Relaxed structures from a DFT study of SiClI2 adsorbed on Si-terminated TiSi(210) (axes b < c < a)

They can include metastable forms and reference structures, such as a clean host or a free molecule. Learned potentials proposed many of the starting structures, and made any amorphous part.

A slab (ClI2Si33Ti32), relaxed in rev-vdW-DF2 with the first 36 atoms held:
68
Lattice="10.9641 0 0 -4.5495 8.8918 0 0 0 25" pbc="T T F"
Si -0.157 1.901 6
Si 4.657 3.206 6
Si -2.432 6.347 6
Si 2.382 7.652 6
Ti 2.087 3.151 6.142
Ti 6.984 4.295 6.142
Ti -0.188 7.597 6.142
Ti 4.709 8.741 6.142
Ti 1.447 0.019 6.636
Ti 6.344 1.162 6.636
Ti -0.828 4.465 6.636
Ti 4.069 5.608 6.636
Si 3.774 1.107 6.778
Si 8.588 2.413 6.778
Si 1.499 5.553 6.778
Si 6.313 6.859 6.778
Si 8.401 0.67 8.426
Si 2.251 1.975 8.426
Si 6.126 5.116 8.426
Si -0.024 6.421 8.426
Ti -0.319 1.92 8.568
Ti 4.578 3.064 8.568
Ti -2.594 6.366 8.568
Ti 2.303 7.51 8.568
Ti 7.73 3.234 9.062
Ti 1.663 4.377 9.062
Ti 5.455 7.68 9.062
Ti -0.612 8.823 9.062
Si 6.182 1.181 9.204
Si -0.907 4.322 9.204
Si 3.907 5.627 9.204
Si -3.182 8.768 9.204
Si -0.155 0.744 10.852
Si 3.72 3.885 10.852
Si -2.43 5.19 10.852
Si 1.445 8.331 10.852
Ti 8.237 0.683 11.033
Ti 2.167 1.839 11.039
Ti 5.963 5.143 11.036
Ti -0.109 6.274 11.016
Ti 5.317 1.995 11.485
Ti -0.733 3.144 11.487
Ti 3.06 6.471 11.495
Ti -3.014 7.587 11.497
Si -0.758 8.798 11.616
Si 7.637 3.112 11.653
Si 1.514 4.386 11.677
Si 5.364 7.573 11.676
Ti -2.489 5.068 13.348
Ti 1.325 8.403 13.348
Ti -0.194 0.653 13.354
Ti 3.59 3.932 13.355
Si 6.14 3.921 13.418
Si 1.335 2.728 13.508
Si -0.949 7.176 13.484
Si 3.917 8.406 13.533
Ti 2.929 0.82 13.76
Ti 7.845 1.947 13.928
Ti 5.59 6.342 13.933
Ti 0.669 5.267 14.018
Si 5.179 1.867 14.136
Si -0.906 3.136 14.102
Si 2.962 6.334 14.132
Si -3.182 7.648 14.15
Si 7.773 4.564 15.639
Cl 7.596 2.458 16.423
I 0.51 5.271 16.687
I 5.577 5.593 16.705

A slab (ClI2Si33Ti32), relaxed in rev-vdW-DF2 with the first 36 atoms held:
68
Lattice="10.9641 0 0 -4.5495 8.8918 0 0 0 25" pbc="T T F"
Si -0.157 1.901 6
Si 4.657 3.206 6
Si -2.432 6.347 6
Si 2.382 7.652 6
Ti 2.087 3.151 6.142
Ti 6.984 4.295 6.142
Ti -0.188 7.597 6.142
Ti 4.709 8.741 6.142
Ti 1.447 0.019 6.636
Ti 6.344 1.162 6.636
Ti -0.828 4.465 6.636
Ti 4.069 5.608 6.636
Si 3.774 1.107 6.778
Si 8.588 2.413 6.778
Si 1.499 5.553 6.778
Si 6.313 6.859 6.778
Si 8.401 0.67 8.426
Si 2.251 1.975 8.426
Si 6.126 5.116 8.426
Si -0.024 6.421 8.426
Ti -0.319 1.92 8.568
Ti 4.578 3.064 8.568
Ti -2.594 6.366 8.568
Ti 2.303 7.51 8.568
Ti 7.73 3.234 9.062
Ti 1.663 4.377 9.062
Ti 5.455 7.68 9.062
Ti -0.612 8.823 9.062
Si 6.182 1.181 9.204
Si -0.907 4.322 9.204
Si 3.907 5.627 9.204
Si -3.182 8.768 9.204
Si -0.155 0.744 10.852
Si 3.72 3.885 10.852
Si -2.43 5.19 10.852
Si 1.445 8.331 10.852
Ti 8.235 0.7 11.03
Ti 2.168 1.827 11.033
Ti 5.958 5.135 11.041
Ti -0.103 6.276 11.027
Ti 5.328 2.011 11.512
Ti -0.744 3.146 11.502
Ti 3.051 6.447 11.492
Ti -3.009 7.583 11.49
Si 1.518 4.354 11.618
Si -0.755 8.808 11.623
Si 7.632 3.13 11.681
Si 5.364 7.57 11.657
Ti 1.306 8.384 13.348
Ti -0.219 0.64 13.365
Ti 3.588 3.948 13.35
Ti -2.48 5.106 13.351
Si 3.875 8.371 13.429
Si 1.315 2.746 13.514
Si 6.177 3.943 13.536
Si -0.954 7.186 13.51
Ti 2.931 0.835 13.78
Ti 0.66 5.283 13.759
Ti 7.869 1.904 13.946
Ti 5.58 6.376 13.921
Si -3.179 7.637 14.127
Si 5.2 1.871 14.176
Si -0.913 3.238 14.15
Si 2.92 6.319 14.15
Si 10.43 0.484 15.839
I 8.01 1.345 16.725
I 5.458 6.838 16.758
Cl 0.722 1.244 17.353

A slab (ClI2Si33Ti32), relaxed in rev-vdW-DF2 with the first 36 atoms held:
68
Lattice="10.9641 0 0 -4.5495 8.8918 0 0 0 25" pbc="T T F"
Si -0.157 1.901 6
Si 4.657 3.206 6
Si -2.432 6.347 6
Si 2.382 7.652 6
Ti 2.087 3.151 6.142
Ti 6.984 4.295 6.142
Ti -0.188 7.597 6.142
Ti 4.709 8.741 6.142
Ti 1.447 0.019 6.636
Ti 6.344 1.162 6.636
Ti -0.828 4.465 6.636
Ti 4.069 5.608 6.636
Si 3.774 1.107 6.778
Si 8.588 2.413 6.778
Si 1.499 5.553 6.778
Si 6.313 6.859 6.778
Si 8.401 0.67 8.426
Si 2.251 1.975 8.426
Si 6.126 5.116 8.426
Si -0.024 6.421 8.426
Ti -0.319 1.92 8.568
Ti 4.578 3.064 8.568
Ti -2.594 6.366 8.568
Ti 2.303 7.51 8.568
Ti 7.73 3.234 9.062
Ti 1.663 4.377 9.062
Ti 5.455 7.68 9.062
Ti -0.612 8.823 9.062
Si 6.182 1.181 9.204
Si -0.907 4.322 9.204
Si 3.907 5.627 9.204
Si -3.182 8.768 9.204
Si -0.155 0.744 10.852
Si 3.72 3.885 10.852
Si -2.43 5.19 10.852
Si 1.445 8.331 10.852
Ti 8.234 0.686 11.045
Ti 2.171 1.832 11.028
Ti 5.96 5.147 11.028
Ti -0.107 6.273 11.033
Ti 5.325 1.999 11.489
Ti -0.733 3.137 11.492
Ti 3.056 6.458 11.516
Ti -3.019 7.592 11.499
Si 1.519 4.364 11.626
Si -0.757 8.801 11.618
Si 7.643 3.121 11.655
Si 5.359 7.575 11.687
Ti 3.578 3.936 13.347
Ti -0.209 0.665 13.354
Si 6.145 3.92 13.403
Ti -2.504 5.095 13.35
Ti 1.318 8.395 13.351
Si 1.314 2.742 13.51
Si -0.956 7.194 13.508
Si 3.908 8.387 13.548
Ti 2.938 0.844 13.758
Ti 0.658 5.285 13.789
Ti 7.855 1.938 13.926
Ti 5.615 6.339 13.962
Si 5.196 1.875 14.15
Si -0.909 3.204 14.142
Si -3.183 7.697 14.144
Si 2.937 6.312 14.186
Si 7.958 5.041 15.788
Cl 5.867 5.722 16.387
I 7.63 2.504 16.756
I -1.647 6.131 17.616

A slab (ClI2Si33Ti32), relaxed in rev-vdW-DF2 with the first 36 atoms held:
68
Lattice="10.9641 0 0 -4.5495 8.8918 0 0 0 25" pbc="T T F"
Si -0.157 1.901 6
Si 4.657 3.206 6
Si -2.432 6.347 6
Si 2.382 7.652 6
Ti 2.087 3.151 6.142
Ti 6.984 4.295 6.142
Ti -0.188 7.597 6.142
Ti 4.709 8.741 6.142
Ti 1.447 0.019 6.636
Ti 6.344 1.162 6.636
Ti -0.828 4.465 6.636
Ti 4.069 5.608 6.636
Si 3.774 1.107 6.778
Si 8.588 2.413 6.778
Si 1.499 5.553 6.778
Si 6.313 6.859 6.778
Si 8.401 0.67 8.426
Si 2.251 1.975 8.426
Si 6.126 5.116 8.426
Si -0.024 6.421 8.426
Ti -0.319 1.92 8.568
Ti 4.578 3.064 8.568
Ti -2.594 6.366 8.568
Ti 2.303 7.51 8.568
Ti 7.73 3.234 9.062
Ti 1.663 4.377 9.062
Ti 5.455 7.68 9.062
Ti -0.612 8.823 9.062
Si 6.182 1.181 9.204
Si -0.907 4.322 9.204
Si 3.907 5.627 9.204
Si -3.182 8.768 9.204
Si -0.155 0.744 10.852
Si 3.72 3.885 10.852
Si -2.43 5.19 10.852
Si 1.445 8.331 10.852
Ti 8.237 0.679 11.04
Ti 2.174 1.833 11.039
Ti 5.961 5.133 11.027
Ti -0.103 6.27 11.024
Ti 5.322 2.004 11.505
Ti -0.734 3.15 11.463
Ti 3.054 6.457 11.502
Ti -3.007 7.591 11.503
Si -0.752 8.8 11.616
Si 7.629 3.117 11.654
Si 1.521 4.373 11.666
Si 5.369 7.56 11.689
Ti -0.165 0.619 13.345
Ti -2.476 5.08 13.337
Ti 3.609 3.938 13.357
Ti 1.329 8.392 13.351
Si 1.379 2.719 13.526
Si 6.18 3.927 13.486
Si -0.94 7.171 13.483
Si 3.919 8.391 13.529
Ti 2.961 0.808 13.775
Ti 7.854 1.922 13.913
Si -0.884 3.072 13.981
Ti 0.645 5.245 13.954
Ti 5.588 6.35 14.02
Si 2.911 6.328 14.147
Si 5.221 1.872 14.184
Si -3.162 7.656 14.155
Si -1.881 4.557 15.659
Cl 0.109 5.148 16.502
I 5.431 6.022 16.659
I 8.183 2.374 16.853

A slab (ClI2Si33Ti32), relaxed in rev-vdW-DF2 with the first 36 atoms held:
68
Lattice="10.9641 0 0 -4.5495 8.8918 0 0 0 25" pbc="T T F"
Si -0.157 1.901 6
Si 4.657 3.206 6
Si -2.432 6.347 6
Si 2.382 7.652 6
Ti 2.087 3.151 6.142
Ti 6.984 4.295 6.142
Ti -0.188 7.597 6.142
Ti 4.709 8.741 6.142
Ti 1.447 0.019 6.636
Ti 6.344 1.162 6.636
Ti -0.828 4.465 6.636
Ti 4.069 5.608 6.636
Si 3.774 1.107 6.778
Si 8.588 2.413 6.778
Si 1.499 5.553 6.778
Si 6.313 6.859 6.778
Si 8.401 0.67 8.426
Si 2.251 1.975 8.426
Si 6.126 5.116 8.426
Si -0.024 6.421 8.426
Ti -0.319 1.92 8.568
Ti 4.578 3.064 8.568
Ti -2.594 6.366 8.568
Ti 2.303 7.51 8.568
Ti 7.73 3.234 9.062
Ti 1.663 4.377 9.062
Ti 5.455 7.68 9.062
Ti -0.612 8.823 9.062
Si 6.182 1.181 9.204
Si -0.907 4.322 9.204
Si 3.907 5.627 9.204
Si -3.182 8.768 9.204
Si -0.155 0.744 10.852
Si 3.72 3.885 10.852
Si -2.43 5.19 10.852
Si 1.445 8.331 10.852
Ti 8.241 0.712 10.988
Ti 2.178 1.826 11.019
Ti 5.955 5.125 11.033
Ti -0.098 6.272 11.037
Ti 5.317 2.002 11.507
Ti -0.754 3.152 11.481
Ti 3.058 6.45 11.491
Ti -3.003 7.583 11.497
Si 1.512 4.364 11.642
Si 5.385 7.555 11.632
Si -0.755 8.796 11.617
Si 7.623 3.129 11.665
Ti -2.506 5.102 13.339
Ti 1.289 8.424 13.335
Si 3.854 8.408 13.264
Ti -0.264 0.613 13.423
Si 1.253 2.664 13.397
Ti 3.521 3.909 13.422
Si 6.146 3.942 13.508
Si -0.941 7.158 13.516
Ti 2.934 0.826 13.76
Ti 7.879 1.91 13.902
Ti 0.709 5.225 13.89
Ti 5.576 6.391 13.953
Si -0.93 3.275 14.104
Si 2.936 6.454 14.137
Si -3.172 7.654 14.143
Si 5.217 1.866 14.194
I 9.308 0.759 16.145
I 2.217 4.176 16.202
Cl 5.747 6.028 16.403
Si 3.644 6.856 16.426
